Relaxed surfaces of Ni5Cu2Sb (I4/mmm)

Miller indices refer to the conventional cell with roughly a = 3.8 Å, c = 13.8 Å. A slab's termination, or an adsorbate's site, needn't be the most stable one. Unless it was free, the lattice is the bulk crystal's, which may come from another functional.

A (114) slab with Cl added as an adsorbate (1 Cl, 20 Cu, 50 Ni and 10 Sb atoms), relaxed in r2SCAN with the first 48 atoms held:
81
Lattice="2.6293 8.5704 0 -10.517 0 0 0 0 22.6801" pbc="T T F"
Sb -7.888 3.667 5.721
Sb -2.629 3.667 5.721
Cu -7.888 7.908 5.946
Cu -2.629 7.908 5.946
Ni -9.207 1.457 5.978
Ni -6.569 1.457 5.978
Ni -3.948 1.457 5.978
Ni -1.311 1.457 5.978
Ni -5.259 3.715 5.993
Ni 0 3.715 5.993
Cu -5.259 7.92 5.98
Cu 0 7.92 5.98
Ni -6.555 5.823 6.069
Ni -3.962 5.823 6.069
Ni -1.296 5.823 6.069
Ni 1.296 5.823 6.069
Ni -7.888 2.103 8.001
Sb -5.259 2.116 8.024
Ni -2.629 2.103 8.001
Sb 0 2.116 8.024
Ni -9.164 4.276 8.036
Ni -6.612 4.276 8.036
Ni -3.905 4.276 8.036
Ni -1.353 4.276 8.036
Cu -5.259 6.341 8.037
Cu 0 6.341 8.037
Cu -7.888 6.388 8.049
Cu -2.629 6.388 8.049
Ni -6.581 8.456 7.972
Ni -3.936 8.456 7.972
Ni -1.323 8.456 7.972
Ni 1.323 8.456 7.972
Sb -7.888 0.504 10.09
Ni -5.259 0.504 10.09
Sb -2.629 0.504 10.09
Ni 0 0.504 10.09
Ni -9.2 2.702 10.123
Ni -6.576 2.702 10.123
Ni -3.941 2.702 10.123
Ni -1.317 2.702 10.123
Cu -7.888 4.781 10.091
Cu -5.259 4.798 10.089
Cu -2.629 4.781 10.091
Cu 0 4.798 10.089
Ni -6.57 6.877 10.057
Ni -3.947 6.877 10.057
Ni -1.312 6.877 10.057
Ni 1.312 6.877 10.057
Cu -7.893 3.231 12.13
Cu -5.26 3.181 12.134
Cu -2.626 3.234 12.138
Cu 0 3.183 12.125
Ni -6.539 5.301 12.128
Ni -3.977 5.303 12.131
Ni -1.281 5.301 12.134
Ni 1.276 5.299 12.132
Ni -9.213 1.111 12.2
Ni -6.567 1.121 12.216
Ni -3.951 1.123 12.217
Ni -1.307 1.113 12.201
Sb -7.89 7.458 12.152
Ni -5.228 7.476 12.218
Sb -2.629 7.482 12.185
Ni -0.032 7.477 12.219
Ni -9.181 3.73 14.103
Ni -6.621 3.734 14.094
Ni -3.917 3.746 14.098
Ni -1.325 3.742 14.107
Cu -7.927 1.642 14.186
Cu -2.593 1.654 14.187
Cu -0.001 1.655 14.235
Ni -7.892 5.849 14.179
Ni -2.627 5.823 14.161
Ni -6.6 8.099 14.205
Ni 1.337 8.105 14.206
Cu -5.262 1.703 14.272
Ni -4.003 8.085 14.29
Ni -1.258 8.092 14.29
Sb -5.293 5.859 14.432
Sb 0.032 5.868 14.437
Cl -2.631 8.474 16.017

A (114) slab with Cl added as an adsorbate (1 Cl, 20 Cu, 50 Ni and 10 Sb atoms), relaxed in r2SCAN with the first 48 atoms held:
81
Lattice="2.6293 8.5704 0 -10.517 0 0 0 0 22.6801" pbc="T T F"
Sb -7.888 3.667 5.721
Sb -2.629 3.667 5.721
Cu -7.888 7.908 5.946
Cu -2.629 7.908 5.946
Ni -9.207 1.457 5.978
Ni -6.569 1.457 5.978
Ni -3.948 1.457 5.978
Ni -1.311 1.457 5.978
Ni -5.259 3.715 5.993
Ni 0 3.715 5.993
Cu -5.259 7.92 5.98
Cu 0 7.92 5.98
Ni -6.555 5.823 6.069
Ni -3.962 5.823 6.069
Ni -1.296 5.823 6.069
Ni 1.296 5.823 6.069
Ni -7.888 2.103 8.001
Sb -5.259 2.116 8.024
Ni -2.629 2.103 8.001
Sb 0 2.116 8.024
Ni -9.164 4.276 8.036
Ni -6.612 4.276 8.036
Ni -3.905 4.276 8.036
Ni -1.353 4.276 8.036
Cu -5.259 6.341 8.037
Cu 0 6.341 8.037
Cu -7.888 6.388 8.049
Cu -2.629 6.388 8.049
Ni -6.581 8.456 7.972
Ni -3.936 8.456 7.972
Ni -1.323 8.456 7.972
Ni 1.323 8.456 7.972
Sb -7.888 0.504 10.09
Ni -5.259 0.504 10.09
Sb -2.629 0.504 10.09
Ni 0 0.504 10.09
Ni -9.2 2.702 10.123
Ni -6.576 2.702 10.123
Ni -3.941 2.702 10.123
Ni -1.317 2.702 10.123
Cu -7.888 4.781 10.091
Cu -5.259 4.798 10.089
Cu -2.629 4.781 10.091
Cu 0 4.798 10.089
Ni -6.57 6.877 10.057
Ni -3.947 6.877 10.057
Ni -1.312 6.877 10.057
Ni 1.312 6.877 10.057
Cu -7.888 3.235 12.133
Ni -6.539 5.297 12.133
Ni 1.28 5.301 12.135
Sb -7.885 7.466 12.144
Sb -2.634 7.458 12.146
Ni -9.213 1.129 12.195
Ni -6.563 1.125 12.196
Ni -3.942 1.117 12.212
Ni -1.319 1.121 12.212
Cu -5.24 3.19 12.153
Cu -2.631 3.245 12.179
Cu -0.019 3.194 12.153
Ni -3.994 5.29 12.154
Ni -1.267 5.293 12.155
Ni -5.261 7.471 12.17
Ni 0.002 7.475 12.173
Ni -9.166 3.769 14.102
Ni -6.607 3.767 14.102
Cu -2.63 1.618 14.229
Cu -7.889 1.663 14.192
Cu -5.293 1.661 14.222
Cu 0.033 1.669 14.221
Ni -3.948 3.783 14.209
Ni -1.317 3.787 14.208
Ni -7.883 5.879 14.182
Ni -2.637 5.919 14.177
Ni -6.579 8.133 14.191
Ni -3.948 8.128 14.192
Ni -1.33 8.108 14.186
Ni 1.338 8.112 14.186
Sb -5.28 5.938 14.445
Sb 0.021 5.932 14.443
Cl -2.63 3.244 15.973

A (114) slab with O added as an adsorbate (20 Cu, 50 Ni, 1 O and 10 Sb atoms), relaxed in r2SCAN with the first 48 atoms held:
81
Lattice="2.6293 8.5704 0 -10.517 0 0 0 0 22.6801" pbc="T T F"
Sb -7.888 3.667 5.721
Sb -2.629 3.667 5.721
Cu -7.888 7.908 5.946
Cu -2.629 7.908 5.946
Ni -9.207 1.457 5.978
Ni -6.569 1.457 5.978
Ni -3.948 1.457 5.978
Ni -1.311 1.457 5.978
Ni -5.259 3.715 5.993
Ni 0 3.715 5.993
Cu -5.259 7.92 5.98
Cu 0 7.92 5.98
Ni -6.555 5.823 6.069
Ni -3.962 5.823 6.069
Ni -1.296 5.823 6.069
Ni 1.296 5.823 6.069
Ni -7.888 2.103 8.001
Sb -5.259 2.116 8.024
Ni -2.629 2.103 8.001
Sb 0 2.116 8.024
Ni -9.164 4.276 8.036
Ni -6.612 4.276 8.036
Ni -3.905 4.276 8.036
Ni -1.353 4.276 8.036
Cu -5.259 6.341 8.037
Cu 0 6.341 8.037
Cu -7.888 6.388 8.049
Cu -2.629 6.388 8.049
Ni -6.581 8.456 7.972
Ni -3.936 8.456 7.972
Ni -1.323 8.456 7.972
Ni 1.323 8.456 7.972
Sb -7.888 0.504 10.09
Ni -5.259 0.504 10.09
Sb -2.629 0.504 10.09
Ni 0 0.504 10.09
Ni -9.2 2.702 10.123
Ni -6.576 2.702 10.123
Ni -3.941 2.702 10.123
Ni -1.317 2.702 10.123
Cu -7.888 4.781 10.091
Cu -5.259 4.798 10.089
Cu -2.629 4.781 10.091
Cu 0 4.798 10.089
Ni -6.57 6.877 10.057
Ni -3.947 6.877 10.057
Ni -1.312 6.877 10.057
Ni 1.312 6.877 10.057
Cu -7.887 3.243 12.138
Cu -5.258 3.193 12.128
Cu -2.632 3.238 12.133
Cu -0.002 3.186 12.144
Ni -6.537 5.31 12.131
Ni -3.981 5.308 12.134
Ni -1.28 5.308 12.133
Ni 1.277 5.31 12.131
Ni -9.211 1.125 12.232
Ni -6.568 1.121 12.199
Ni -3.953 1.119 12.196
Ni -1.306 1.122 12.231
Sb -7.888 7.481 12.16
Ni -5.284 7.474 12.215
Sb -2.631 7.468 12.156
Ni 0.024 7.472 12.216
Ni -9.177 3.805 14.094
Ni -6.585 3.791 14.105
Ni -3.928 3.778 14.102
Ni -1.354 3.789 14.093
Cu -7.836 1.703 14.187
Cu -5.261 1.692 14.228
Cu -2.685 1.691 14.186
Ni -7.882 5.886 14.167
Ni -2.636 5.889 14.187
Ni -3.928 8.14 14.206
Ni -1.339 8.134 14.206
Ni -6.544 8.16 14.297
Ni 1.287 8.156 14.294
Cu 0.006 1.792 14.37
Sb -5.239 5.928 14.458
Sb -0.023 5.927 14.457
O -0.001 0.166 15.355

A (114) slab with O added as an adsorbate (20 Cu, 50 Ni, 1 O and 10 Sb atoms), relaxed in r2SCAN with the first 48 atoms held:
81
Lattice="2.6293 8.5704 0 -10.517 0 0 0 0 22.6801" pbc="T T F"
Sb -7.888 3.667 5.721
Sb -2.629 3.667 5.721
Cu -7.888 7.908 5.946
Cu -2.629 7.908 5.946
Ni -9.207 1.457 5.978
Ni -6.569 1.457 5.978
Ni -3.948 1.457 5.978
Ni -1.311 1.457 5.978
Ni -5.259 3.715 5.993
Ni 0 3.715 5.993
Cu -5.259 7.92 5.98
Cu 0 7.92 5.98
Ni -6.555 5.823 6.069
Ni -3.962 5.823 6.069
Ni -1.296 5.823 6.069
Ni 1.296 5.823 6.069
Ni -7.888 2.103 8.001
Sb -5.259 2.116 8.024
Ni -2.629 2.103 8.001
Sb 0 2.116 8.024
Ni -9.164 4.276 8.036
Ni -6.612 4.276 8.036
Ni -3.905 4.276 8.036
Ni -1.353 4.276 8.036
Cu -5.259 6.341 8.037
Cu 0 6.341 8.037
Cu -7.888 6.388 8.049
Cu -2.629 6.388 8.049
Ni -6.581 8.456 7.972
Ni -3.936 8.456 7.972
Ni -1.323 8.456 7.972
Ni 1.323 8.456 7.972
Sb -7.888 0.504 10.09
Ni -5.259 0.504 10.09
Sb -2.629 0.504 10.09
Ni 0 0.504 10.09
Ni -9.2 2.702 10.123
Ni -6.576 2.702 10.123
Ni -3.941 2.702 10.123
Ni -1.317 2.702 10.123
Cu -7.888 4.781 10.091
Cu -5.259 4.798 10.089
Cu -2.629 4.781 10.091
Cu 0 4.798 10.089
Ni -6.57 6.877 10.057
Ni -3.947 6.877 10.057
Ni -1.312 6.877 10.057
Ni 1.312 6.877 10.057
Cu -7.886 3.233 12.133
Cu -5.253 3.183 12.14
Cu -0.007 3.196 12.139
Ni -6.539 5.295 12.128
Ni 1.28 5.302 12.129
Sb -7.886 7.47 12.144
Ni -9.207 1.132 12.201
Ni -6.567 1.115 12.204
Ni -3.953 1.113 12.21
Ni -1.31 1.13 12.208
Cu -2.633 3.24 12.158
Ni -3.986 5.301 12.164
Ni -1.276 5.308 12.166
Sb -2.633 7.448 12.17
Ni -5.266 7.473 12.174
Ni 0.006 7.484 12.175
Ni -9.174 3.762 14.094
Ni -6.592 3.756 14.096
Cu -5.281 1.649 14.229
Cu -2.639 1.631 14.192
Cu -7.882 1.661 14.198
Cu 0.02 1.685 14.229
Ni -3.99 3.741 14.19
Ni -1.284 3.75 14.188
Ni -7.885 5.883 14.174
Ni -3.946 8.11 14.202
Ni -1.323 8.098 14.202
Ni -6.597 8.164 14.192
Ni 1.344 8.154 14.194
Ni -2.637 5.865 14.345
Sb -5.335 5.964 14.438
Sb 0.076 5.957 14.44
O -2.638 4.261 15.265

A (114) slab with O added as an adsorbate (20 Cu, 50 Ni, 1 O and 10 Sb atoms), relaxed in r2SCAN with the first 48 atoms held:
81
Lattice="2.6293 8.5704 0 -10.517 0 0 0 0 22.6801" pbc="T T F"
Sb -7.888 3.667 5.721
Sb -2.629 3.667 5.721
Cu -7.888 7.908 5.946
Cu -2.629 7.908 5.946
Ni -9.207 1.457 5.978
Ni -6.569 1.457 5.978
Ni -3.948 1.457 5.978
Ni -1.311 1.457 5.978
Ni -5.259 3.715 5.993
Ni 0 3.715 5.993
Cu -5.259 7.92 5.98
Cu 0 7.92 5.98
Ni -6.555 5.823 6.069
Ni -3.962 5.823 6.069
Ni -1.296 5.823 6.069
Ni 1.296 5.823 6.069
Ni -7.888 2.103 8.001
Sb -5.259 2.116 8.024
Ni -2.629 2.103 8.001
Sb 0 2.116 8.024
Ni -9.164 4.276 8.036
Ni -6.612 4.276 8.036
Ni -3.905 4.276 8.036
Ni -1.353 4.276 8.036
Cu -5.259 6.341 8.037
Cu 0 6.341 8.037
Cu -7.888 6.388 8.049
Cu -2.629 6.388 8.049
Ni -6.581 8.456 7.972
Ni -3.936 8.456 7.972
Ni -1.323 8.456 7.972
Ni 1.323 8.456 7.972
Sb -7.888 0.504 10.09
Ni -5.259 0.504 10.09
Sb -2.629 0.504 10.09
Ni 0 0.504 10.09
Ni -9.2 2.702 10.123
Ni -6.576 2.702 10.123
Ni -3.941 2.702 10.123
Ni -1.317 2.702 10.123
Cu -7.888 4.781 10.091
Cu -5.259 4.798 10.089
Cu -2.629 4.781 10.091
Cu 0 4.798 10.089
Ni -6.57 6.877 10.057
Ni -3.947 6.877 10.057
Ni -1.312 6.877 10.057
Ni 1.312 6.877 10.057
Cu -5.269 3.19 12.144
Cu -2.629 3.231 12.134
Cu 0.009 3.184 12.144
Ni -3.981 5.302 12.135
Ni -1.279 5.296 12.133
Sb -2.627 7.464 12.148
Ni -9.189 1.113 12.229
Ni -6.59 1.122 12.23
Ni -3.952 1.124 12.196
Ni -1.307 1.115 12.196
Cu -7.89 3.249 12.158
Ni -6.517 5.297 12.156
Ni 1.257 5.293 12.153
Sb -7.891 7.452 12.151
Ni -5.256 7.472 12.166
Ni -0.003 7.464 12.172
Ni -3.916 3.77 14.094
Ni -1.336 3.77 14.095
Cu -5.217 1.664 14.22
Cu -2.627 1.666 14.196
Cu -0.044 1.653 14.22
Ni -9.229 3.776 14.216
Ni -6.558 3.776 14.215
Ni -7.895 5.923 14.199
Ni -2.626 5.883 14.185
Ni -6.576 8.102 14.187
Ni -3.938 8.118 14.183
Ni -1.321 8.137 14.191
Ni 1.315 8.121 14.197
Cu -7.897 1.602 14.32
Sb -5.232 5.93 14.469
Sb -0.029 5.944 14.468
O -7.893 3.25 15.288

A (114) slab with O2H added as an adsorbate (20 Cu, 1 H, 50 Ni, 2 O and 10 Sb atoms), relaxed in r2SCAN with the first 48 atoms held:
83
Lattice="2.6293 8.5704 0 -10.517 0 0 0 0 22.6801" pbc="T T F"
Sb -7.888 3.667 5.721
Sb -2.629 3.667 5.721
Cu -7.888 7.908 5.946
Cu -2.629 7.908 5.946
Ni -9.207 1.457 5.978
Ni -6.569 1.457 5.978
Ni -3.948 1.457 5.978
Ni -1.311 1.457 5.978
Ni -5.259 3.715 5.993
Ni 0 3.715 5.993
Cu -5.259 7.92 5.98
Cu 0 7.92 5.98
Ni -6.555 5.823 6.069
Ni -3.962 5.823 6.069
Ni -1.296 5.823 6.069
Ni 1.296 5.823 6.069
Ni -7.888 2.103 8.001
Sb -5.259 2.116 8.024
Ni -2.629 2.103 8.001
Sb 0 2.116 8.024
Ni -9.164 4.276 8.036
Ni -6.612 4.276 8.036
Ni -3.905 4.276 8.036
Ni -1.353 4.276 8.036
Cu -5.259 6.341 8.037
Cu 0 6.341 8.037
Cu -7.888 6.388 8.049
Cu -2.629 6.388 8.049
Ni -6.581 8.456 7.972
Ni -3.936 8.456 7.972
Ni -1.323 8.456 7.972
Ni 1.323 8.456 7.972
Sb -7.888 0.504 10.09
Ni -5.259 0.504 10.09
Sb -2.629 0.504 10.09
Ni 0 0.504 10.09
Ni -9.2 2.702 10.123
Ni -6.576 2.702 10.123
Ni -3.941 2.702 10.123
Ni -1.317 2.702 10.123
Cu -7.888 4.781 10.091
Cu -5.259 4.798 10.089
Cu -2.629 4.781 10.091
Cu 0 4.798 10.089
Ni -6.57 6.877 10.057
Ni -3.947 6.877 10.057
Ni -1.312 6.877 10.057
Ni 1.312 6.877 10.057
Cu -7.888 3.234 12.139
Cu -5.256 3.18 12.125
Cu -2.632 3.233 12.132
Cu -0.004 3.189 12.125
Ni -6.536 5.296 12.132
Ni -3.981 5.301 12.134
Ni -1.281 5.308 12.13
Ni 1.278 5.303 12.129
Ni -9.215 1.12 12.218
Ni -6.568 1.114 12.206
Ni -3.951 1.111 12.204
Ni -1.304 1.118 12.216
Sb -7.887 7.473 12.172
Ni -5.296 7.477 12.228
Sb -2.632 7.463 12.158
Ni 0.035 7.477 12.229
Ni -9.182 3.745 14.098
Ni -6.582 3.73 14.104
Ni -3.922 3.729 14.104
Ni -1.358 3.744 14.098
Cu -7.868 1.647 14.192
Cu -2.653 1.64 14.19
Cu -5.258 1.65 14.237
Cu -0.006 1.727 14.244
Ni -7.884 5.804 14.155
Ni -2.635 5.852 14.182
Ni -3.933 8.105 14.213
Ni -1.331 8.101 14.211
Ni -6.568 8.095 14.311
Ni 1.307 8.092 14.31
Sb -5.233 5.87 14.439
Sb -0.028 5.87 14.441
O -7.89 8.416 15.619
O -7.893 7.384 16.77
H -7.835 8.006 17.51

A (114) slab with O2H added as an adsorbate (20 Cu, 1 H, 50 Ni, 2 O and 10 Sb atoms), relaxed in r2SCAN with the first 48 atoms held:
83
Lattice="2.6293 8.5704 0 -10.517 0 0 0 0 22.6801" pbc="T T F"
Sb -7.888 3.667 5.721
Sb -2.629 3.667 5.721
Cu -7.888 7.908 5.946
Cu -2.629 7.908 5.946
Ni -9.207 1.457 5.978
Ni -6.569 1.457 5.978
Ni -3.948 1.457 5.978
Ni -1.311 1.457 5.978
Ni -5.259 3.715 5.993
Ni 0 3.715 5.993
Cu -5.259 7.92 5.98
Cu 0 7.92 5.98
Ni -6.555 5.823 6.069
Ni -3.962 5.823 6.069
Ni -1.296 5.823 6.069
Ni 1.296 5.823 6.069
Ni -7.888 2.103 8.001
Sb -5.259 2.116 8.024
Ni -2.629 2.103 8.001
Sb 0 2.116 8.024
Ni -9.164 4.276 8.036
Ni -6.612 4.276 8.036
Ni -3.905 4.276 8.036
Ni -1.353 4.276 8.036
Cu -5.259 6.341 8.037
Cu 0 6.341 8.037
Cu -7.888 6.388 8.049
Cu -2.629 6.388 8.049
Ni -6.581 8.456 7.972
Ni -3.936 8.456 7.972
Ni -1.323 8.456 7.972
Ni 1.323 8.456 7.972
Sb -7.888 0.504 10.09
Ni -5.259 0.504 10.09
Sb -2.629 0.504 10.09
Ni 0 0.504 10.09
Ni -9.2 2.702 10.123
Ni -6.576 2.702 10.123
Ni -3.941 2.702 10.123
Ni -1.317 2.702 10.123
Cu -7.888 4.781 10.091
Cu -5.259 4.798 10.089
Cu -2.629 4.781 10.091
Cu 0 4.798 10.089
Ni -6.57 6.877 10.057
Ni -3.947 6.877 10.057
Ni -1.312 6.877 10.057
Ni 1.312 6.877 10.057
Cu -7.887 3.234 12.132
Cu -5.272 3.188 12.12
Cu -2.618 3.222 12.144
Ni -3.98 5.292 12.112
Ni -1.28 5.278 12.149
Sb -2.637 7.466 12.146
Ni -9.212 1.12 12.231
Ni -6.567 1.114 12.191
Ni -3.944 1.128 12.23
Ni -1.311 1.115 12.237
Cu 0.008 3.195 12.156
Ni -6.558 5.316 12.163
Ni 1.296 5.328 12.154
Sb -7.884 7.481 12.151
Ni -5.277 7.475 12.203
Ni 0.004 7.489 12.188
Ni -3.955 3.734 14.075
Ni -6.592 3.791 14.111
Ni -9.083 3.863 14.111
Cu -7.843 1.687 14.193
Cu -5.299 1.677 14.235
Ni -1.378 3.774 14.164
Ni -2.657 5.876 14.159
Ni -3.947 8.133 14.203
Ni -1.37 8.101 14.199
Cu -2.739 1.598 14.264
Cu 0.155 1.726 14.285
Ni -6.545 8.131 14.309
Ni 1.284 8.063 14.253
Sb -5.186 5.885 14.428
Sb -0.074 5.894 14.405
Ni -7.817 5.992 14.39
O -7.898 7.576 15.409
O -1.321 2.377 15.48
H -1.312 2.617 16.411

A (114) slab (8 Cu, 20 Ni and 4 Sb atoms), relaxed in RPBE:
32
Lattice="5.361 0 0 2.6805 8.7923 0 0 0 20.7372" pbc="T T F"
Sb 2.681 3.829 6.951
Ni 1.329 1.584 7.243
Ni 4.032 1.584 7.243
Ni 5.361 3.87 7.222
Cu 2.681 8.189 7.175
Cu 5.361 8.201 7.214
Ni 4.045 6.037 7.317
Ni 6.677 6.037 7.317
Ni 2.681 2.255 9.307
Ni 1.379 4.465 9.297
Ni 3.982 4.465 9.297
Cu 2.681 6.647 9.346
Ni 4.005 8.774 9.255
Ni 6.718 8.774 9.255
Sb 5.361 2.27 9.352
Cu 5.361 6.615 9.35
Sb 2.681 0.605 11.385
Ni 5.361 0.62 11.43
Cu 2.681 5.02 11.391
Cu 5.361 5.053 11.387
Ni 3.982 7.203 11.44
Ni 6.74 7.203 11.44
Ni 1.357 2.894 11.482
Ni 4.005 2.894 11.482
Ni 4.045 5.63 13.42
Ni 6.677 5.63 13.42
Ni 1.352 1.291 13.494
Ni 4.009 1.291 13.494
Cu 5.361 3.466 13.523
Ni 5.361 7.797 13.515
Cu 2.681 3.478 13.562
Sb 2.681 7.838 13.786

A (114) slab with CO added as an adsorbate (1 C, 8 Cu, 20 Ni, 1 O and 4 Sb atoms), relaxed in RPBE with the first 16 atoms held:
34
Lattice="5.361 0 0 2.6805 8.7923 0 0 0 20.7372" pbc="T T F"
Sb 2.681 3.829 5.701
Cu 2.681 8.189 5.925
Ni 1.329 1.584 5.993
Ni 4.032 1.584 5.993
Ni 5.361 3.87 5.972
Cu 5.361 8.201 5.964
Ni 4.045 6.037 6.067
Ni 6.677 6.037 6.067
Ni 1.379 4.465 8.047
Ni 3.982 4.465 8.047
Ni 4.005 8.774 8.005
Ni 6.718 8.774 8.005
Ni 2.681 2.255 8.057
Sb 5.361 2.27 8.102
Cu 2.681 6.647 8.096
Cu 5.361 6.615 8.1
Sb 2.681 0.591 10.13
Cu 5.361 5.047 10.13
Ni 5.361 0.614 10.163
Ni 1.355 2.892 10.232
Ni 4.006 2.892 10.232
Cu 2.681 5.016 10.164
Ni 3.989 7.197 10.196
Ni 6.733 7.197 10.196
Ni 1.375 1.234 12.227
Ni 3.986 1.234 12.227
Ni 4.054 5.568 12.246
Ni 6.668 5.568 12.246
Cu 2.681 3.426 12.317
Cu 5.361 3.382 12.275
Ni 5.361 7.707 12.425
Sb 2.681 7.84 12.495
C 5.361 5.956 13.597
O 5.361 5.963 14.79

A (114) slab with CO added as an adsorbate (1 C, 8 Cu, 20 Ni, 1 O and 4 Sb atoms), relaxed in RPBE with the first 16 atoms held:
34
Lattice="5.361 0 0 2.6805 8.7923 0 0 0 20.7372" pbc="T T F"
Sb 2.681 3.829 5.701
Cu 2.681 8.189 5.925
Ni 1.329 1.584 5.993
Ni 4.032 1.584 5.993
Ni 5.361 3.87 5.972
Cu 5.361 8.201 5.964
Ni 4.045 6.037 6.067
Ni 6.677 6.037 6.067
Ni 1.379 4.465 8.047
Ni 3.982 4.465 8.047
Ni 4.005 8.774 8.005
Ni 6.718 8.774 8.005
Ni 2.681 2.255 8.057
Sb 5.361 2.27 8.102
Cu 2.681 6.647 8.096
Cu 5.361 6.615 8.1
Sb 2.68 0.612 10.131
Cu 2.68 5.02 10.138
Cu 5.36 5.042 10.121
Ni 5.36 0.619 10.223
Ni 1.358 2.884 10.244
Ni 4.003 2.884 10.243
Ni 4.005 7.207 10.186
Ni 6.715 7.207 10.186
Ni 4.08 5.609 12.162
Ni 6.638 5.609 12.16
Ni 1.377 1.264 12.348
Ni 3.981 1.263 12.349
Cu 5.359 3.429 12.27
Cu 2.679 3.503 12.312
Ni 5.358 7.855 12.405
Sb 2.678 7.746 12.453
C 2.678 0.682 13.664
O 2.678 0.662 14.856
